Relaxed structures from a DFT study of one Pt atom on free-standing monolayer 1H-MoS2 with three empty S columns about one ring

They can include metastable forms and reference structures, such as a clean host or a free molecule. Learned potentials proposed many of the starting structures, and made any amorphous part.

A slab (Mo27PtS48), relaxed in r2SCAN+rVV10:
76
Lattice="14.2758 8.2421 0 -14.2758 8.2421 0 0 0 17" pbc="T T F"
S 0.04 3.434 6.865
S -3.136 3.577 6.923
S 3.148 3.591 6.88
S -6.364 3.683 6.917
S 6.355 3.678 6.885
S -1.58 6.334 6.907
S -4.778 6.399 6.904
S 1.59 6.387 6.879
S 4.774 6.424 6.884
S -8.028 6.456 6.912
S 8.008 6.457 6.907
S -11.374 6.575 6.859
S -9.652 9.186 6.889
S -6.379 9.166 6.89
S -3.169 9.151 6.884
S 0 9.155 6.885
S 3.156 9.197 6.889
S 6.352 9.194 6.904
S 9.618 9.183 6.922
S -4.729 11.926 6.879
S -1.529 11.976 6.879
S 1.501 12.021 6.889
S 4.678 11.98 6.912
S -2.946 14.746 6.865
Mo 0.313 1.734 8.441
Mo 3.023 1.794 8.443
Mo 1.589 4.53 8.424
Mo 4.761 4.578 8.431
Mo 7.963 4.599 8.434
Mo -6.389 7.339 8.448
Mo -3.172 7.308 8.443
Mo 0.007 7.302 8.434
Mo 3.172 7.337 8.433
Mo 6.369 7.348 8.443
Mo -12.837 7.421 8.427
Mo -9.666 7.394 8.449
Mo -7.977 10.091 8.439
Mo -4.761 10.082 8.433
Mo -1.577 10.085 8.431
Mo 1.556 10.118 8.439
Mo 4.733 10.12 8.448
Mo -3.12 12.856 8.424
Mo 3.047 12.93 8.449
Mo -0.035 12.982 8.443
Mo -1.337 15.359 8.44
Mo -3.105 1.801 8.506
Mo -1.558 4.47 8.463
Mo -7.987 4.62 8.455
Mo -4.751 4.568 8.46
Mo 9.634 7.37 8.463
Mo 7.952 10.085 8.46
S 0.083 3.471 10.007
S -3.137 3.609 10.026
S 3.148 3.605 9.981
S -6.371 3.687 10.003
S 6.354 3.682 9.983
S -4.777 6.415 9.998
S -1.571 6.356 9.985
S 1.594 6.382 9.979
S 4.766 6.418 9.986
S 7.994 6.438 9.985
S -8.028 6.463 9.99
S -11.393 6.587 10.028
S -9.651 9.195 9.999
S -6.375 9.178 9.989
S -3.167 9.162 9.986
S -0.004 9.154 9.983
S 3.148 9.187 9.989
S 6.34 9.185 9.998
S 9.59 9.167 10.026
S -4.722 11.927 9.979
S -1.54 11.969 9.981
S 1.495 12.016 9.999
S 4.672 11.977 9.99
S -2.956 14.69 10.006
Pt -1.251 0.73 10.141

A slab (Mo27PtS48), relaxed in r2SCAN+rVV10:
76
Lattice="14.2758 8.2421 0 -14.2758 8.2421 0 0 0 17" pbc="T T F"
S -0.001 3.354 6.859
S -3.123 3.538 6.89
S 3.121 3.538 6.89
S -6.356 3.671 6.886
S 6.354 3.671 6.886
S -1.57 6.31 6.913
S 1.569 6.31 6.913
S -7.957 6.432 6.88
S -4.741 6.383 6.89
S 4.74 6.383 6.89
S 7.955 6.432 6.88
S -11.289 6.566 6.865
S 11.288 6.566 6.865
S -0.001 9.138 6.918
S -9.599 9.178 6.88
S -6.333 9.171 6.885
S -3.146 9.153 6.905
S 3.144 9.153 6.905
S 6.332 9.171 6.885
S 9.598 9.179 6.88
S -4.689 11.955 6.908
S -1.523 11.986 6.923
S 1.521 11.986 6.923
S 4.687 11.955 6.908
Mo -0.002 1.664 8.425
Mo -1.564 4.423 8.45
Mo 1.562 4.422 8.45
Mo -4.744 4.537 8.44
Mo 4.742 4.537 8.44
Mo -7.957 4.603 8.435
Mo 7.956 4.603 8.435
Mo -6.344 7.327 8.434
Mo -3.154 7.288 8.449
Mo 3.152 7.288 8.449
Mo 6.343 7.326 8.434
Mo -9.566 7.36 8.425
Mo 9.565 7.36 8.424
Mo -12.626 7.652 8.441
Mo 12.624 7.653 8.441
Mo -11.219 9.968 8.443
Mo 11.217 9.969 8.443
Mo -7.939 10.083 8.432
Mo -4.736 10.09 8.444
Mo 4.735 10.089 8.444
Mo 7.937 10.083 8.433
Mo -0.001 7.263 8.455
Mo -1.574 10.092 8.461
Mo 1.572 10.092 8.461
Mo -3.085 12.907 8.464
Mo -0.001 12.902 8.507
Mo 3.084 12.907 8.464
S -0.001 3.331 10.029
S -3.131 3.535 10
S 3.129 3.535 10
S -1.576 6.306 9.991
S 1.574 6.306 9.991
S -7.961 6.437 9.98
S -4.754 6.381 9.99
S 4.752 6.381 9.99
S 7.959 6.438 9.98
S -11.236 6.585 10.007
S 11.235 6.586 10.007
S -3.16 9.147 9.999
S -0.001 9.13 10.004
S 3.158 9.146 9.999
S -9.588 9.172 9.982
S -6.344 9.167 9.987
S 6.342 9.167 9.987
S 9.587 9.172 9.982
S -7.919 11.91 9.984
S 7.918 11.91 9.984
S -4.712 11.952 9.986
S -1.55 11.97 10.027
S 1.549 11.97 10.027
S 4.71 11.952 9.986
Pt -0.001 15.044 10.141

A slab (Mo27PtS48), relaxed in r2SCAN+rVV10:
76
Lattice="14.2758 8.2421 0 -14.2758 8.2421 0 0 0 17" pbc="T T F"
S 0.069 3.427 6.892
S 3.18 3.62 6.938
S -4.736 11.894 6.949
S -1.548 11.918 6.934
S -2.942 14.704 6.885
S -3.133 3.565 7.014
S -6.371 3.678 7.011
S -1.573 6.31 6.984
S -4.785 6.381 6.991
S 1.606 6.392 6.95
S 4.795 6.429 6.963
S 8.022 6.449 6.982
S -8.049 6.455 7.013
S -11.411 6.594 6.975
S -6.38 9.147 6.973
S -3.171 9.116 6.963
S 0.006 9.134 6.965
S -9.652 9.189 6.981
S 3.163 9.194 6.973
S 6.356 9.196 6.991
S 9.622 9.173 7.013
S -7.907 11.912 6.966
S 1.489 12.011 6.98
S 4.66 11.987 7.013
Mo 0.408 1.728 8.444
Mo -1.3 15.259 8.431
Mo 3.031 1.864 8.523
Mo -1.535 4.448 8.537
Mo 1.613 4.534 8.485
Mo -7.997 4.617 8.549
Mo -4.749 4.556 8.548
Mo 4.785 4.587 8.511
Mo -6.394 7.328 8.538
Mo -3.169 7.28 8.525
Mo 0.015 7.282 8.512
Mo 3.185 7.333 8.513
Mo 6.386 7.346 8.524
Mo 9.654 7.347 8.535
Mo -9.687 7.403 8.55
Mo -12.933 7.494 8.508
Mo -1.58 10.047 8.511
Mo -7.967 10.085 8.525
Mo -4.758 10.058 8.513
Mo 1.557 10.102 8.524
Mo 4.731 10.116 8.537
Mo 7.955 10.076 8.548
Mo -6.3 12.83 8.511
Mo -3.124 12.817 8.481
Mo -0.109 12.932 8.519
Mo 3.02 12.933 8.548
Mo -3.098 1.788 8.592
S 0.119 3.423 10.06
S -3.116 3.595 10.104
S 3.165 3.642 10.072
S -6.369 3.676 10.093
S 6.37 3.679 10.064
S -1.558 6.326 10.064
S -4.776 6.398 10.085
S 1.605 6.369 10.055
S 4.785 6.42 10.068
S 8.018 6.429 10.063
S -8.041 6.463 10.081
S -11.44 6.608 10.09
Pt 13.12 8.9 10.115
S -3.167 9.13 10.068
S 0 9.129 10.064
S 9.603 9.141 10.103
S -9.65 9.211 10.084
S -6.37 9.167 10.077
S 3.15 9.176 10.076
S 6.345 9.18 10.084
S -4.714 11.909 10.055
S -1.574 11.924 10.07
S 1.47 11.999 10.079
S 4.656 11.976 10.08
S -2.905 14.67 10.055
